Relaxed crystal structures

LuTaC2 (R-3m), relaxed in PBEsol:
{"group": "R-3m", "cell": {"a": 3.227, "c": 16.167}, "sites": [["Lu", "3a", 0, 0, 0], ["Ta", "3b", 0, 0, 0.5], ["C", "6c", 0, 0, 0.2425]]}

LuMoC2 (R-3m), relaxed in r2SCAN:
{"group": "R-3m", "cell": {"a": 3.185, "c": 16.169}, "sites": [["Lu", "3a", 0, 0, 0], ["Mo", "3b", 0, 0, 0.5], ["C", "6c", 0, 0, 0.2414]]}
